Relaxed structures from a DFT study of F on N's site in GaN (P63mc)

They can include metastable forms and reference structures, such as a clean host or a free molecule. Learned potentials proposed many of the starting structures, and made any amorphous part.

A periodic cell (FGa78N77), relaxed in r2SCAN:
156
Lattice="11.1433 -2.7573 5.1844 -1.5919 -8.2718 10.3687 6.3676 -5.5145 -10.3687" pbc="T T T"
N 7.953 -6.434 -8.411
Ga 6.357 -7.359 -7.784
N 4.755 -4.611 -5.859
N 6.359 -7.366 -5.831
N 9.555 -7.358 -5.831
N 12.735 -7.351 -5.822
Ga 6.356 -9.204 -5.178
Ga 7.955 -6.46 -5.225
Ga 4.775 -6.44 -5.191
Ga 11.143 -6.434 -5.186
N 7.965 -6.434 -3.252
N 6.295 -3.643 -3.348
N 6.371 -9.17 -3.223
N 9.551 -9.188 -3.231
N 12.734 -9.195 -3.228
N 15.912 -9.199 -3.239
N 4.783 -6.428 -3.234
N 11.144 -6.439 -3.239
N 3.17 -3.67 -3.238
Ga 7.923 -4.563 -2.945
Ga 4.783 -10.102 -2.589
Ga 7.958 -10.1 -2.589
Ga 11.143 -10.112 -2.586
Ga 14.324 -10.12 -2.592
Ga 9.561 -7.353 -2.573
Ga 12.736 -7.357 -2.592
Ga 15.906 -7.359 -2.619
Ga 6.378 -7.331 -2.564
Ga 4.761 -4.587 -2.625
F 7.634 -3.838 -1.187
N 4.754 -4.577 -0.66
N 6.362 -12.859 -0.635
N 4.799 -10.078 -0.635
N 7.959 -10.092 -0.638
N 11.161 -10.13 -0.637
N 14.334 -10.126 -0.639
N 9.6 -7.402 -0.639
N 12.754 -7.371 -0.642
N 3.209 -7.334 -0.637
N 6.449 -7.265 -0.618
N 11.188 -4.624 -0.65
N 3.165 -1.827 -0.639
Ga 11.153 -11.96 -0.002
Ga 14.329 -11.964 0.002
Ga 4.778 -11.924 -0.002
Ga 7.942 -11.919 0.001
Ga 3.195 -9.177 -0.007
Ga 9.567 -9.206 0.004
Ga 12.744 -9.205 0
Ga 6.398 -9.126 -0.004
Ga 11.164 -6.459 -0.003
Ga 4.817 -6.42 0.004
Ga 14.325 -6.434 -0.01
Ga 3.146 -3.667 -0.005
Ga 1.575 -0.909 0.003
Ga 8.125 -6.268 0.058
Ga 9.513 -3.893 0.06
Ga 6.163 -3.525 0.053
N 3.179 -9.182 1.944
N 6.37 -9.182 1.946
N 3.182 -3.678 1.949
N 6.369 -3.671 1.949
N 9.542 -14.7 1.956
N 11.149 -11.953 1.951
N 4.771 -11.942 1.954
N 7.956 -11.942 1.957
N 14.332 -11.946 1.956
N 9.563 -9.201 1.958
N 12.742 -9.196 1.955
N 7.967 -6.465 2.032
N 1.588 -6.433 1.955
N 4.781 -6.429 1.957
N 11.144 -6.439 1.957
N 9.562 -3.675 2.015
Ga 6.364 -12.864 2.584
Ga 9.555 -12.86 2.585
Ga 12.742 -12.867 2.589
Ga 4.777 -10.092 2.567
Ga 7.96 -10.097 2.584
Ga 11.15 -10.116 2.595
Ga 14.336 -10.107 2.593
Ga 6.371 -7.356 2.609
Ga 9.561 -7.369 2.616
Ga 12.73 -7.357 2.589
Ga 3.184 -7.347 2.59
Ga 1.587 -4.598 2.598
Ga 4.767 -4.602 2.604
Ga 7.97 -4.616 2.601
Ga 11.151 -4.605 2.609
Ga 3.18 -1.839 2.588
Ga 6.369 -1.819 2.603
N 6.364 -12.866 4.549
N 9.566 -12.87 4.533
N 12.746 -12.86 4.541
N 1.602 -10.11 4.541
N 4.774 -10.083 4.515
N 7.962 -10.099 4.536
N 12.724 -7.356 4.544
N 3.179 -7.342 4.544
N 1.589 -4.593 4.549
N 4.775 -4.594 4.549
N 14.33 -15.612 4.556
N 11.15 -10.11 4.55
N 6.359 -7.358 4.566
N 9.555 -7.363 4.57
N 7.95 -4.594 4.556
N 11.14 -4.601 4.56
Ga 4.73 -11.923 5.09
Ga 7.987 -11.934 5.134
Ga 12.736 -14.697 5.181
Ga 11.154 -11.948 5.184
Ga 3.182 -9.179 5.177
Ga 6.368 -9.196 5.193
Ga 9.554 -9.197 5.202
Ga 12.745 -9.192 5.186
Ga 1.583 -6.431 5.186
Ga 4.773 -6.435 5.193
Ga 7.956 -6.438 5.187
Ga 11.136 -6.439 5.197
Ga 3.181 -3.68 5.19
Ga 6.367 -3.676 5.192
Ga 9.545 -3.673 5.177
N 12.727 -14.701 7.13
N 7.98 -11.952 7.091
N 11.142 -11.951 7.134
N 3.17 -9.176 7.131
N 1.583 -6.423 7.138
N 4.774 -6.436 7.144
N 7.957 -6.445 7.143
N 11.137 -6.443 7.148
N 6.365 -9.213 7.152
N 9.538 -9.21 7.156
Ga 9.557 -12.879 7.775
Ga 12.736 -12.865 7.773
Ga 1.584 -10.102 7.772
Ga 4.752 -10.102 7.768
Ga 7.952 -10.141 7.816
Ga 11.141 -10.115 7.783
Ga 6.366 -7.366 7.781
Ga 9.544 -7.368 7.787
Ga -0.005 -7.349 7.778
Ga 3.173 -7.339 7.776
N 11.142 -10.115 9.734
N 4.702 -10.019 9.734
N 6.375 -7.379 9.734
N 9.545 -7.385 9.74
N 3.162 -7.311 9.728
N 7.945 -10.221 9.771
Ga 11.15 -11.951 10.369
Ga 6.373 -9.223 10.37
Ga 9.524 -9.24 10.377
Ga 3.131 -9.125 10.374
N 11.138 -11.945 12.324
N 6.368 -9.194 12.325
N 9.55 -9.184 12.33
Ga 7.964 -10.108 12.968
